Relaxed crystal structures

CrRu3 (P63/mmc), relaxed in r2SCAN:
{"group": "P6_3/mmc", "cell": {"a": 5.392, "c": 4.26}, "sites": [["Cr", "2c", "1/3", "2/3", 0.25], ["Ru", "6h", 0.8322, 0.6644, 0.25]]}

FeRu3 (P-6m2), relaxed in r2SCAN:
{"group": "P-6m2", "cell": {"a": 2.699, "c": 8.373}, "sites": [["Fe", "1a", 0, 0, 0], ["Ru", "2h", "1/3", "2/3", 0.2473], ["Ru", "1b", 0, 0, 0.5]]}

CoRu3 (P-3m1), relaxed in r2SCAN:
{"group": "P-3m1", "cell": {"a": 2.679, "c": 16.672}, "sites": [["Co", "2d", "1/3", "2/3", 0.0561], ["Ru", "2d", "1/3", "2/3", 0.8194], ["Ru", "2d", "1/3", "2/3", 0.3068], ["Ru", "2d", "1/3", "2/3", 0.5648]]}

CoRu3 (P-6m2), relaxed in r2SCAN:
{"group": "P-6m2", "cell": {"a": 2.68, "c": 24.984}, "sites": [["Co", "1a", 0, 0, 0], ["Co", "2h", "1/3", "2/3", 0.0754], ["Ru", "2g", 0, 0, 0.1581], ["Ru", "2h", "1/3", "2/3", 0.2424], ["Ru", "2g", 0, 0, 0.3282], ["Ru", "2h", "1/3", "2/3", 0.4145], ["Ru", "1b", 0, 0, 0.5]]}

CoRu3 (P-3m1), relaxed in r2SCAN:
{"group": "P-3m1", "cell": {"a": 2.68, "c": 33.302}, "sites": [["Co", "2d", "1/3", "2/3", 0.0286], ["Co", "2d", "1/3", "2/3", 0.9152], ["Ru", "2d", "1/3", "2/3", 0.147], ["Ru", "2d", "1/3", "2/3", 0.7897], ["Ru", "2d", "1/3", "2/3", 0.2746], ["Ru", "2d", "1/3", "2/3", 0.6607], ["Ru", "2d", "1/3", "2/3", 0.4035], ["Ru", "2d", "1/3", "2/3", 0.5322]]}

CoRu3 (P-3m1), relaxed in r2SCAN:
{"group": "P-3m1", "cell": {"a": 2.68, "c": 49.932}, "sites": [["Co", "2d", "1/3", "2/3", 0.0187], ["Co", "2d", "1/3", "2/3", 0.943], ["Co", "2d", "1/3", "2/3", 0.0944], ["Ru", "2d", "1/3", "2/3", 0.8641], ["Ru", "2d", "1/3", "2/3", 0.1781], ["Ru", "2d", "1/3", "2/3", 0.779], ["Ru", "2d", "1/3", "2/3", 0.2641], ["Ru", "2d", "1/3", "2/3", 0.693], ["Ru", "2d", "1/3", "2/3", 0.3498], ["Ru", "2d", "1/3", "2/3", 0.6073], ["Ru", "2d", "1/3", "2/3", 0.4357], ["Ru", "2d", "1/3", "2/3", 0.5214]]}

CoRu3 (R-3m), relaxed in r2SCAN:
{"group": "R-3m", "cell": {"a": 2.679, "c": 100.065}, "sites": [["Co", "6c", 0, 0, 0.3237], ["Co", "6c", 0, 0, 0.0286], ["Ru", "6c", 0, 0, 0.2841], ["Ru", "6c", 0, 0, 0.0703], ["Ru", "6c", 0, 0, 0.2416], ["Ru", "6c", 0, 0, 0.1132], ["Ru", "6c", 0, 0, 0.1988], ["Ru", "6c", 0, 0, 0.156]]}
